Relaxed structures from a DFT study of COOH adsorbed on Si-terminated hexagonal MoSi2(10-11)

They can include metastable forms and reference structures, such as a clean host or a free molecule. Learned potentials proposed many of the starting structures, and made any amorphous part.

A slab (CHMo18O2Si42), relaxed in rev-vdW-DF2 with the first 27 atoms held:
64
Lattice="10.3614 0 0 -1.1248 10.3002 0 0 0 22.5" pbc="T T F"
Si 4.466 0.665 6
Si 9.451 2.389 6.018
Si 7.545 4.098 6
Si 2.169 5.822 6.018
Si 0.262 7.532 6
Si 5.248 9.255 6.018
Si 1.502 1.751 6.596
Si 4.58 5.184 6.596
Si 7.659 8.617 6.596
Si 7.383 1.099 7.139
Mo 5.476 2.832 7.148
Si 0.1 4.532 7.139
Mo 8.555 6.265 7.148
Si 3.179 7.965 7.139
Mo 1.273 9.699 7.148
Mo 9.818 0.487 7.717
Mo 2.536 3.92 7.717
Mo 5.614 7.354 7.717
Si 3.408 1.566 8.296
Mo 8.417 3.292 8.287
Si 6.487 4.999 8.296
Mo 1.134 6.726 8.287
Si -0.796 8.433 8.296
Mo 4.213 10.159 8.287
Si 0.491 2.657 8.839
Si 3.57 6.09 8.839
Si 6.649 9.524 8.839
Si 1.397 0.371 9.367
Si 6.348 2.107 9.431
Si 4.463 3.802 9.395
Si 9.442 5.538 9.417
Si 7.545 7.237 9.365
Si 2.173 8.974 9.418
Si 8.743 1.47 10.027
Si 1.487 4.904 10.077
Si 4.562 8.348 10.085
Mo 2.365 2.542 10.537
Mo 5.422 5.992 10.477
Mo 8.495 9.426 10.482
Si 7.347 4.275 10.589
Si 0.062 7.684 10.56
Si 4.266 0.866 10.668
Mo 9.773 3.631 11.124
Mo 6.704 0.184 11.166
Mo 2.493 7.053 11.174
Mo 8.342 6.498 11.598
Mo 1.013 9.873 11.603
Mo 5.337 3.107 11.685
Si 0.184 1.255 11.785
Si 3.357 4.684 11.85
Si 6.477 8.15 11.83
Si 7.741 2.377 12.184
Si 0.361 5.847 12.232
Si 3.444 9.246 12.218
Si 1.333 3.522 12.84
Si 6.339 5.29 12.818
Si 4.533 6.885 12.821
Si 9.362 8.571 12.818
Si 7.628 10.297 12.874
Si 2.443 1.496 13.026
C 4.838 2.452 13.717
O 3.751 1.836 14.104
H 6.417 3.087 14.492
O 5.618 2.601 14.788

A slab (CHMo18O2Si42), relaxed in rev-vdW-DF2 with the first 27 atoms held:
64
Lattice="10.3614 0 0 -1.1248 10.3002 0 0 0 22.5" pbc="T T F"
Si 4.466 0.665 6
Si 9.451 2.389 6.018
Si 7.545 4.098 6
Si 2.169 5.822 6.018
Si 0.262 7.532 6
Si 5.248 9.255 6.018
Si 1.502 1.751 6.596
Si 4.58 5.184 6.596
Si 7.659 8.617 6.596
Si 7.383 1.099 7.139
Mo 5.476 2.832 7.148
Si 0.1 4.532 7.139
Mo 8.555 6.265 7.148
Si 3.179 7.965 7.139
Mo 1.273 9.699 7.148
Mo 9.818 0.487 7.717
Mo 2.536 3.92 7.717
Mo 5.614 7.354 7.717
Si 3.408 1.566 8.296
Mo 8.417 3.292 8.287
Si 6.487 4.999 8.296
Mo 1.134 6.726 8.287
Si -0.796 8.433 8.296
Mo 4.213 10.159 8.287
Si 0.491 2.657 8.839
Si 3.57 6.09 8.839
Si 6.649 9.524 8.839
Si 1.393 0.363 9.375
Si 6.367 2.102 9.425
Si 4.477 3.802 9.371
Si 9.439 5.55 9.45
Si 7.528 7.247 9.364
Si 2.155 8.965 9.427
Si 1.51 4.885 10.019
Si 8.772 1.47 10.082
Si 4.572 8.347 10.075
Mo 2.348 2.545 10.478
Mo 5.45 5.993 10.475
Mo 8.504 9.405 10.476
Si 4.276 0.83 10.58
Si 7.361 4.276 10.59
Si 0.069 7.668 10.68
Mo 2.53 7.051 11.144
Mo 6.707 0.196 11.179
Mo 9.789 3.616 11.155
Mo 5.257 3.045 11.609
Mo 1.071 9.912 11.613
Mo 8.337 6.49 11.724
Si 0.326 1.271 11.847
Si 3.368 4.697 11.823
Si 6.462 8.148 11.846
Si 7.671 2.435 12.227
Si 3.471 9.262 12.221
Si 0.509 5.712 12.271
Si 8.726 0.07 12.807
Si 3.246 1.722 12.827
Si 1.497 3.392 12.837
Si 6.221 5.136 12.815
Si 4.566 6.888 12.812
Si 9.377 8.786 12.826
C 9.137 6.381 13.74
O 0.053 6.09 13.939
H 7.558 6.658 14.713
O 8.508 6.498 14.908

A slab (CHMo18O2Si42), relaxed in rev-vdW-DF2 with the first 27 atoms held:
64
Lattice="10.3614 0 0 -1.1248 10.3002 0 0 0 22.5" pbc="T T F"
Si 4.466 0.665 6
Si 9.451 2.389 6.018
Si 7.545 4.098 6
Si 2.169 5.822 6.018
Si 0.262 7.532 6
Si 5.248 9.255 6.018
Si 1.502 1.751 6.596
Si 4.58 5.184 6.596
Si 7.659 8.617 6.596
Si 7.383 1.099 7.139
Mo 5.476 2.832 7.148
Si 0.1 4.532 7.139
Mo 8.555 6.265 7.148
Si 3.179 7.965 7.139
Mo 1.273 9.699 7.148
Mo 9.818 0.487 7.717
Mo 2.536 3.92 7.717
Mo 5.614 7.354 7.717
Si 3.408 1.566 8.296
Mo 8.417 3.292 8.287
Si 6.487 4.999 8.296
Mo 1.134 6.726 8.287
Si -0.796 8.433 8.296
Mo 4.213 10.159 8.287
Si 0.491 2.657 8.839
Si 3.57 6.09 8.839
Si 6.649 9.524 8.839
Si 1.388 0.372 9.363
Si 6.377 2.107 9.414
Si 4.474 3.803 9.368
Si 9.424 5.547 9.437
Si 7.547 7.236 9.392
Si 2.158 8.97 9.417
Si 1.457 4.905 10.032
Si 8.766 1.484 10.086
Si 4.563 8.335 10.073
Mo 2.337 2.558 10.481
Mo 8.504 9.427 10.469
Si 4.265 0.817 10.555
Si 7.347 4.287 10.649
Mo 5.445 5.968 10.552
Si 0.061 7.706 10.582
Mo 2.489 7.062 11.124
Mo 6.697 0.193 11.17
Mo 9.788 3.613 11.174
Mo 5.214 2.997 11.596
Mo 1.056 9.927 11.598
Mo 8.409 6.54 11.653
Si 0.318 1.276 11.818
Si 3.261 4.692 11.797
Si 6.445 8.134 11.818
Si 7.647 2.389 12.223
Si 0.451 5.826 12.202
Si 3.435 9.291 12.236
Si 3.202 1.696 12.809
Si 4.425 6.978 12.835
Si -0.938 8.686 12.817
Si 7.604 10.293 12.817
Si 1.475 3.43 12.869
Si 5.473 4.926 13.046
O 8.017 5.853 13.734
C 6.985 5.304 14.162
O 6.933 4.917 15.443
H 7.794 5.142 15.864

A slab (CHMo18O2Si42), relaxed in rev-vdW-DF2 with the first 27 atoms held:
64
Lattice="10.3614 0 0 -1.1248 10.3002 0 0 0 22.5" pbc="T T F"
Si 4.466 0.665 6
Si 9.451 2.389 6.018
Si 7.545 4.098 6
Si 2.169 5.822 6.018
Si 0.262 7.532 6
Si 5.248 9.255 6.018
Si 1.502 1.751 6.596
Si 4.58 5.184 6.596
Si 7.659 8.617 6.596
Si 7.383 1.099 7.139
Mo 5.476 2.832 7.148
Si 0.1 4.532 7.139
Mo 8.555 6.265 7.148
Si 3.179 7.965 7.139
Mo 1.273 9.699 7.148
Mo 9.818 0.487 7.717
Mo 2.536 3.92 7.717
Mo 5.614 7.354 7.717
Si 3.408 1.566 8.296
Mo 8.417 3.292 8.287
Si 6.487 4.999 8.296
Mo 1.134 6.726 8.287
Si -0.796 8.433 8.296
Mo 4.213 10.159 8.287
Si 0.491 2.657 8.839
Si 3.57 6.09 8.839
Si 6.649 9.524 8.839
Si 1.388 0.374 9.384
Si 6.372 2.11 9.422
Si 4.463 3.806 9.383
Si 9.443 5.549 9.427
Si 7.545 7.239 9.376
Si 2.151 8.954 9.42
Si 8.771 1.471 10.069
Si 1.487 4.916 10.078
Si 4.567 8.341 10.082
Si 4.302 0.809 10.495
Mo 5.426 5.993 10.475
Mo 8.5 9.421 10.477
Mo 2.335 2.538 10.573
Si 7.339 4.28 10.583
Si 0.073 7.701 10.588
Mo 9.737 3.644 11.127
Mo 6.72 0.183 11.169
Mo 2.504 7.056 11.192
Mo 5.264 3.027 11.613
Mo 8.338 6.494 11.615
Mo 1.072 9.902 11.612
Si 0.296 1.267 11.829
Si 6.471 8.141 11.833
Si 3.417 4.702 11.861
Si 7.671 2.412 12.209
Si 3.47 9.287 12.231
Si 0.352 5.862 12.276
Si 1.321 3.613 12.698
Si 8.789 0.014 12.836
Si 3.493 1.545 12.783
Si 6.298 5.165 12.835
Si 4.558 6.865 12.834
Si 9.382 8.607 12.823
O 2.735 2.011 14.407
C 1.709 2.79 14.351
O 1.083 3.064 15.488
H 1.528 2.583 16.222

A slab (CHMo18O2Si42), relaxed in rev-vdW-DF2 with the first 27 atoms held:
64
Lattice="10.3614 0 0 -1.1248 10.3002 0 0 0 22.5" pbc="T T F"
Si 4.466 0.665 6
Si 9.451 2.389 6.018
Si 7.545 4.098 6
Si 2.169 5.822 6.018
Si 0.262 7.532 6
Si 5.248 9.255 6.018
Si 1.502 1.751 6.596
Si 4.58 5.184 6.596
Si 7.659 8.617 6.596
Si 7.383 1.099 7.139
Mo 5.476 2.832 7.148
Si 0.1 4.532 7.139
Mo 8.555 6.265 7.148
Si 3.179 7.965 7.139
Mo 1.273 9.699 7.148
Mo 9.818 0.487 7.717
Mo 2.536 3.92 7.717
Mo 5.614 7.354 7.717
Si 3.408 1.566 8.296
Mo 8.417 3.292 8.287
Si 6.487 4.999 8.296
Mo 1.134 6.726 8.287
Si -0.796 8.433 8.296
Mo 4.213 10.159 8.287
Si 0.491 2.657 8.839
Si 3.57 6.09 8.839
Si 6.649 9.524 8.839
Si 1.402 0.363 9.362
Si 6.347 2.096 9.425
Si 4.465 3.805 9.359
Si 9.433 5.55 9.418
Si 7.549 7.244 9.376
Si 2.162 8.969 9.431
Si 8.755 1.472 10.098
Si 1.478 4.914 10.071
Si 4.56 8.344 10.074
Mo 2.346 2.557 10.462
Mo 5.43 5.984 10.481
Mo 8.507 9.43 10.488
Si 4.29 0.833 10.593
Si 7.35 4.263 10.61
Si 0.063 7.715 10.609
Mo 9.8 3.622 11.144
Mo 6.74 0.163 11.231
Mo 2.497 7.052 11.174
Mo 5.225 3.064 11.582
Mo 8.342 6.48 11.621
Mo 1.058 9.925 11.632
Si 0.38 1.314 11.677
Si 3.374 4.713 11.808
Si 6.425 8.07 11.799
Si 7.535 2.385 12.249
Si 0.385 5.839 12.219
Si 3.461 9.274 12.257
Si 3.238 1.74 12.83
Si 1.468 3.414 12.814
Si 6.239 5.142 12.833
Si 4.526 6.859 12.849
Si 9.332 8.616 12.896
Si 7.473 10.105 12.956
C 8.377 2.272 13.959
O 8.918 1.141 14.246
H 8.046 4.028 14.555
O 8.485 3.202 14.883
